Relaxed surfaces of LaPdGeO (P4/nmm)

Miller indices refer to the conventional cell with roughly a = 4.2 Å, c = 8.6 Å. A slab's termination, or an adsorbate's site, needn't be the most stable one. Unless it was free, the lattice is the bulk crystal's, which may come from another functional.

A (001) slab (2 Ge, 2 La, 2 O and 2 Pd atoms), relaxed in RPBE with the first 2 atoms held:
8
Lattice="4.278 0 0 0 4.278 0 0 0 22.4283" pbc="T T F"
La 3.208 3.208 10.123
Ge 1.069 1.069 11.97
La 1.069 1.069 7.855
O 3.208 1.069 8.778
O 1.069 3.208 8.778
Pd 3.208 1.069 13.274
Pd 1.069 3.208 13.274
Ge 3.208 3.208 14.597

A (001) slab (2 Ge, 2 La, 2 O and 2 Pd atoms), relaxed in RPBE with the first 4 atoms held:
8
Lattice="4.278 0 0 0 4.278 0 0 0 22.4283" pbc="T T F"
La 1.069 1.069 6.605
O 3.208 1.069 7.528
O 1.069 3.208 7.528
La 3.208 3.208 8.873
Ge 1.069 1.069 10.443
Pd 3.208 1.069 11.789
Pd 1.069 3.208 11.789
Ge 3.208 3.208 13.099

A (001) slab (2 Ge, 2 La, 2 O and 2 Pd atoms), relaxed in RPBE with the first 4 atoms held:
8
Lattice="4.278 0 0 0 4.278 0 0 0 22.4283" pbc="T T F"
Ge 3.208 3.208 6.582
Pd 3.208 1.069 7.904
Pd 1.069 3.208 7.904
Ge 1.069 1.069 9.208
La 3.208 3.208 10.776
O 3.208 1.069 12.167
O 1.069 3.208 12.167
La 1.069 1.069 13.047

A (001) slab with CO added as an adsorbate (1 C, 4 Ge, 4 La, 5 O and 4 Pd atoms), relaxed in RPBE with the first 8 atoms held:
18
Lattice="4.278 4.278 0 -4.278 4.278 0 0 0 22.4283" pbc="T T F"
Ge -1.069 3.208 6.582
Ge 3.208 3.208 6.582
Pd -1.069 1.069 7.904
Pd -3.208 3.208 7.904
Pd 1.069 3.208 7.904
Pd -1.069 5.347 7.904
Ge 1.069 1.069 9.208
Ge 1.069 5.347 9.208
La -1.069 3.208 10.812
La 3.208 3.208 10.812
O 1.069 3.223 12.169
O -1.054 5.347 12.169
O 3.193 5.347 12.169
O 1.069 7.471 12.169
La 1.069 1.069 13.098
La 1.069 5.347 13.072
C 1.069 1.069 15.861
O 1.069 1.069 17.026

A (001) slab with CO added as an adsorbate (1 C, 4 Ge, 4 La, 5 O and 4 Pd atoms), relaxed in RPBE with the first 8 atoms held:
18
Lattice="4.278 4.278 0 -4.278 4.278 0 0 0 22.4283" pbc="T T F"
Ge -1.069 3.208 6.582
Ge 3.208 3.208 6.582
Pd -1.069 1.069 7.904
Pd -3.208 3.208 7.904
Pd 1.069 3.208 7.904
Pd -1.069 5.347 7.904
Ge 1.069 1.069 9.208
Ge 1.069 5.347 9.208
La -1.046 3.232 10.849
La 3.185 3.185 10.848
O -1.076 1.077 12.123
O -3.201 3.202 12.123
O 1.062 3.212 12.236
O -1.066 5.34 12.236
La 1.102 5.38 13.119
La 1.027 1.027 13.162
C 3.721 3.721 14.913
O 2.902 2.902 15.201
